Relaxed structures: P63mc GaN(11-20) on P41212 SiO2(101)

3 cells of GaN(11-20) on 2 of SiO2(101), with [0001] along [010]; the film is strained by +2.3% and −4.4% in the plane and +0.6% along its normal. The learned potential PET-MAD placed the film on the substrate, for up to three pairs of terminations. DFT then relaxed up to 6 Å on each side of the interface, with the rest of the substrate held and the rest of the film rigid, and the same atoms of each slab alone.

The interface (72 Ga, 72 N, 80 O and 40 Si atoms), relaxed in r2SCAN+rVV10:
264
Lattice="4.9536 0 0 0 16.9154 0 0 0 51.84" pbc="T T F"
O 3.907 5.023 6.599
O 3.907 13.48 6.599
Si 4.208 5.911 7.814
O 3.921 7.579 7.752
Si 4.208 14.369 7.814
O 3.921 16.037 7.752
O 0.823 5.942 8.354
O 0.823 14.4 8.354
O 2.117 0.856 8.564
O 4.556 1.629 8.564
O 2.117 9.314 8.564
O 4.556 10.087 8.564
Si 1.109 2.041 8.671
Si 1.109 10.499 8.671
Si 3.637 0.254 8.8
Si 3.637 8.712 8.8
O 1.571 3.469 9.017
O 1.571 11.927 9.017
O 3.326 5.465 9.175
O 3.326 13.923 9.175
Si 1.78 5.123 9.308
Si 1.78 13.581 9.308
O 3.789 8.297 10.342
O 3.789 16.755 10.342
O 1.321 5.317 10.834
O 1.321 13.775 10.834
Si 3.987 0.318 11.88
O 3.653 1.9 11.882
Si 3.987 8.776 11.88
O 3.653 10.358 11.882
O 0.569 0.077 12.312
Si 0.964 4.868 12.322
O 0.569 8.535 12.312
Si 0.964 13.326 12.322
O 4.385 4.381 12.415
O 4.385 12.838 12.415
O 1.908 3.646 12.788
O 1.908 12.104 12.788
Si 3.441 3.158 12.882
O 3.046 7.95 12.892
Si 3.441 11.616 12.882
O 3.046 16.408 12.892
O 1.174 6.131 13.301
Si 1.513 7.708 13.326
O 1.174 14.589 13.301
Si 1.513 16.166 13.326
O 3.779 2.687 14.387
O 3.779 11.144 14.387
O 1.302 8.242 14.832
O 1.302 16.699 14.832
Si 3.989 3.22 15.893
O 3.651 4.797 15.917
Si 3.989 11.678 15.893
O 3.651 13.255 15.917
O 0.569 2.978 16.327
Si 0.964 7.77 16.337
O 0.569 11.436 16.327
Si 0.964 16.227 16.337
O 4.385 7.282 16.43
O 4.385 15.74 16.43
O 1.908 6.547 16.803
O 1.908 15.005 16.803
O 3.046 2.393 16.907
Si 3.441 6.06 16.897
O 3.046 10.851 16.907
Si 3.441 14.517 16.897
O 1.174 0.575 17.316
Si 1.513 2.152 17.341
O 1.174 9.033 17.316
Si 1.513 10.61 17.341
O 3.779 5.588 18.402
O 3.779 14.046 18.402
O 1.302 2.685 18.847
O 1.302 11.143 18.847
Si 3.989 6.121 19.908
O 3.651 7.698 19.933
Si 3.989 14.579 19.908
O 3.651 16.156 19.933
O 0.569 5.88 20.342
O 0.569 14.337 20.342
O 4.385 1.726 20.445
Si 0.964 2.213 20.352
O 4.385 10.183 20.445
Si 0.964 10.671 20.352
O 1.908 0.991 20.819
O 1.908 9.449 20.819
Si 3.441 0.503 20.912
O 3.046 5.295 20.922
Si 3.441 8.961 20.912
O 3.046 13.752 20.922
O 1.184 3.467 21.318
O 1.124 11.929 21.308
Si 1.502 5.036 21.351
Si 1.538 13.475 21.407
O 3.828 0.231 22.417
O 3.674 8.687 22.466
O 1.137 5.449 22.875
O 1.667 13.618 23.032
O 0.899 16.793 23.948
Si 4.281 0.225 23.954
Si 3.479 8.547 24.049
O 1.917 3.361 24.284
Si 0.93 4.631 24.261
O 4.442 7.287 24.36
O 1.959 8.225 24.479
O 3.416 15.894 24.521
O 4.388 4.166 24.634
Si 1.67 13.164 24.607
O 3.908 1.628 24.714
O 3.938 9.908 24.832
O 0.496 12.071 24.825
Si 1.889 16.102 25.046
Si 3.262 3.058 25.14
Si 0.845 7.329 25.242
O 2.943 12.336 25.339
O 1.341 14.571 25.318
O 1.442 5.77 25.381
Si 4.239 11.331 25.573
O 1.989 0.199 26.264
O 0.376 7.795 26.663
N 2.792 3.342 26.811
N 4.764 10.911 27.268
Ga 1.924 5.008 27.441
Ga 4.296 8.899 27.655
N 2.478 9.033 27.711
Ga 1.676 10.669 27.72
Ga 4.345 3.308 27.822
N 0.142 4.946 27.822
N 2.31 14.469 27.817
Ga 1.663 16.241 27.813
N 4.766 16.326 27.791
Ga 4.101 14.653 27.926
N 2.481 6.038 29.053
Ga 1.856 7.926 29.124
Ga 4.193 11.692 29.143
Ga 4.403 6.081 29.152
N 2.282 11.671 29.21
Ga 4.213 0.325 29.275
N 2.314 0.382 29.349
N 4.796 2.214 29.277
N 4.896 7.956 29.269
Ga 1.735 13.536 29.284
N 4.783 13.486 29.306
Ga 1.713 2.113 29.439
Ga 1.824 5.158 30.727
N 4.798 10.718 30.749
N 2.358 3.264 30.794
N 4.856 5.129 30.837
N 2.355 8.822 30.83
Ga 4.272 8.84 30.84
Ga 1.774 10.675 30.819
Ga 4.285 3.285 30.862
N 2.314 14.473 30.918
Ga 4.229 14.464 30.898
Ga 1.749 16.313 30.92
N 4.79 16.331 30.919
Ga 1.784 2.287 32.45
N 4.816 2.282 32.425
N 2.353 6.028 32.4
Ga 4.279 6.052 32.432
Ga 1.796 7.903 32.426
N 2.33 11.645 32.413
Ga 4.255 11.645 32.403
N 2.329 0.433 32.462
Ga 4.247 0.404 32.456
N 4.829 7.911 32.453
Ga 1.769 13.509 32.469
N 4.806 13.502 32.47
N 2.338 3.224 34.033
Ga 4.261 3.218 34.034
Ga 1.784 5.091 34.033
N 4.814 5.085 34.034
N 2.338 8.862 34.033
Ga 4.261 8.856 34.034
Ga 1.784 10.729 34.033
N 4.814 10.723 34.034
N 2.338 14.501 34.033
Ga 4.261 14.495 34.034
Ga 1.784 16.368 34.033
N 4.814 16.362 34.034
N 2.338 0.405 35.633
Ga 4.261 0.399 35.634
Ga 1.784 2.272 35.633
N 4.814 2.265 35.634
N 2.338 6.043 35.633
Ga 4.261 6.037 35.634
Ga 1.784 7.91 35.633
N 4.814 7.904 35.634
N 2.338 11.682 35.633
Ga 4.261 11.675 35.634
Ga 1.784 13.549 35.633
N 4.814 13.542 35.634
N 2.338 3.224 37.233
Ga 4.261 3.218 37.234
Ga 1.784 5.091 37.233
N 4.814 5.085 37.234
N 2.338 8.862 37.233
Ga 4.261 8.856 37.234
Ga 1.784 10.729 37.233
N 4.814 10.723 37.234
N 2.338 14.501 37.233
Ga 4.261 14.495 37.234
Ga 1.784 16.368 37.233
N 4.814 16.362 37.234
N 2.338 0.405 38.833
Ga 4.261 0.399 38.834
Ga 1.784 2.272 38.833
N 4.814 2.265 38.834
N 2.338 6.043 38.833
Ga 4.261 6.037 38.834
Ga 1.784 7.91 38.833
N 4.814 7.904 38.834
N 2.338 11.682 38.833
Ga 4.261 11.675 38.834
Ga 1.784 13.549 38.833
N 4.814 13.542 38.834
N 2.338 3.224 40.434
Ga 4.261 3.218 40.435
Ga 1.784 5.091 40.433
N 4.814 5.085 40.435
N 2.338 8.862 40.434
Ga 4.261 8.856 40.435
Ga 1.784 10.729 40.433
N 4.814 10.723 40.435
N 2.338 14.501 40.434
Ga 4.261 14.495 40.435
Ga 1.784 16.368 40.433
N 4.814 16.362 40.435
N 2.331 0.395 42.037
Ga 4.256 0.406 42.009
Ga 1.779 2.263 42.008
N 4.808 2.274 42.038
N 2.331 6.033 42.037
Ga 4.256 6.044 42.009
Ga 1.779 7.902 42.008
N 4.808 7.912 42.038
N 2.331 11.672 42.037
Ga 4.256 11.682 42.009
Ga 1.779 13.54 42.008
N 4.808 13.551 42.038
N 2.342 3.22 43.627
N 4.819 5.085 43.627
N 2.342 8.859 43.627
N 4.819 10.724 43.627
N 2.342 14.497 43.627
N 4.819 16.362 43.627
Ga 4.26 3.234 43.671
Ga 1.783 5.072 43.671
Ga 4.26 8.872 43.671
Ga 1.783 10.711 43.671
Ga 4.26 14.511 43.671
Ga 1.783 16.349 43.671
Ga 4.151 0.586 45.006
Ga 1.674 2.08 45.005
Ga 4.151 6.224 45.006
Ga 1.674 7.719 45.005
Ga 4.151 11.863 45.006
Ga 1.674 13.357 45.005
N 2.35 0.37 45.243
N 4.828 2.297 45.243
N 2.35 6.008 45.243
N 4.828 7.935 45.243
N 2.35 11.647 45.243
N 4.828 13.574 45.243

The strained slab of P63mc GaN(11-20) alone (72 Ga and 72 N atoms), relaxed in r2SCAN+rVV10:
144
Lattice="4.9536 0 0 0 16.9154 0 0 0 30.72" pbc="T T F"
N 2.344 3.197 6.556
N 4.821 5.11 6.557
N 2.344 8.836 6.556
N 4.82 10.748 6.557
N 2.344 14.474 6.556
N 4.82 16.387 6.557
Ga 4.149 3.393 6.774
Ga 1.673 4.914 6.774
Ga 4.149 9.032 6.774
Ga 1.672 10.552 6.774
Ga 4.149 14.67 6.774
Ga 1.672 16.191 6.774
Ga 4.258 0.412 8.123
Ga 1.781 2.257 8.123
Ga 4.258 6.051 8.123
Ga 1.781 7.895 8.123
Ga 4.258 11.69 8.123
Ga 1.781 13.534 8.123
N 2.341 0.406 8.168
N 4.817 2.263 8.168
N 2.341 6.045 8.168
N 4.817 7.902 8.168
N 2.34 11.683 8.168
N 4.817 13.54 8.168
N 2.33 3.216 9.763
Ga 4.253 3.224 9.783
Ga 1.776 5.085 9.783
N 4.807 5.092 9.763
N 2.33 8.855 9.763
Ga 4.253 8.862 9.783
Ga 1.776 10.723 9.783
N 4.807 10.731 9.763
N 2.33 14.493 9.763
Ga 4.253 14.501 9.783
Ga 1.776 16.362 9.783
N 4.807 16.369 9.763
N 2.334 0.408 11.364
Ga 4.256 0.399 11.359
Ga 1.78 2.272 11.358
N 4.811 2.263 11.366
N 2.334 6.046 11.365
Ga 4.256 6.037 11.359
Ga 1.78 7.911 11.358
N 4.811 7.901 11.365
N 2.334 11.685 11.364
Ga 4.256 11.676 11.359
Ga 1.78 13.549 11.358
N 4.811 13.54 11.365
N 2.333 3.225 12.957
Ga 4.256 3.219 12.958
Ga 1.779 5.092 12.956
N 4.809 5.085 12.958
N 2.333 8.863 12.957
Ga 4.256 8.857 12.958
Ga 1.779 10.73 12.956
N 4.809 10.724 12.958
N 2.333 14.502 12.957
Ga 4.256 14.495 12.958
Ga 1.779 16.369 12.956
N 4.809 16.362 12.958
N 2.333 0.405 14.557
Ga 4.256 0.399 14.558
Ga 1.779 2.272 14.556
N 4.809 2.266 14.558
N 2.333 6.044 14.557
Ga 4.256 6.038 14.558
Ga 1.779 7.911 14.556
N 4.809 7.905 14.558
N 2.333 11.682 14.557
Ga 4.256 11.676 14.558
Ga 1.779 13.549 14.556
N 4.809 13.543 14.558
N 2.333 3.225 16.157
Ga 4.256 3.219 16.158
Ga 1.779 5.092 16.157
N 4.809 5.085 16.158
N 2.333 8.863 16.157
Ga 4.256 8.857 16.158
Ga 1.779 10.73 16.157
N 4.809 10.724 16.158
N 2.333 14.502 16.157
Ga 4.256 14.495 16.158
Ga 1.779 16.369 16.157
N 4.809 16.362 16.158
N 2.333 0.405 17.757
Ga 4.256 0.399 17.758
Ga 1.779 2.272 17.757
N 4.809 2.266 17.758
N 2.333 6.044 17.757
Ga 4.256 6.038 17.758
Ga 1.779 7.911 17.757
N 4.809 7.905 17.758
N 2.333 11.682 17.757
Ga 4.256 11.676 17.758
Ga 1.779 13.549 17.757
N 4.809 13.543 17.758
N 2.333 3.225 19.357
Ga 4.256 3.219 19.358
Ga 1.779 5.092 19.357
N 4.809 5.085 19.358
N 2.333 8.863 19.357
Ga 4.256 8.857 19.358
Ga 1.779 10.73 19.357
N 4.809 10.724 19.358
N 2.333 14.502 19.357
Ga 4.256 14.495 19.358
Ga 1.779 16.369 19.357
N 4.809 16.362 19.358
Ga 4.251 0.406 20.933
Ga 1.774 2.264 20.931
Ga 4.251 6.045 20.933
Ga 1.774 7.903 20.931
Ga 4.251 11.683 20.933
Ga 1.774 13.541 20.931
N 2.326 0.396 20.96
N 4.803 2.275 20.961
N 2.326 6.034 20.96
N 4.803 7.913 20.961
N 2.326 11.672 20.96
N 4.803 13.552 20.961
N 2.337 3.221 22.551
Ga 4.255 3.235 22.594
Ga 1.778 5.073 22.594
N 4.814 5.086 22.551
N 2.337 8.859 22.551
Ga 4.255 8.873 22.594
Ga 1.778 10.712 22.594
N 4.814 10.725 22.551
N 2.337 14.498 22.551
Ga 4.255 14.511 22.594
Ga 1.778 16.35 22.594
N 4.814 16.363 22.551
Ga 4.146 0.587 23.929
Ga 1.669 2.081 23.929
Ga 4.146 6.225 23.929
Ga 1.669 7.719 23.929
Ga 4.146 11.864 23.929
Ga 1.669 13.358 23.929
N 2.345 0.37 24.167
N 4.823 2.297 24.167
N 2.345 6.009 24.167
N 4.823 7.936 24.167
N 2.345 11.647 24.167
N 4.823 13.574 24.167
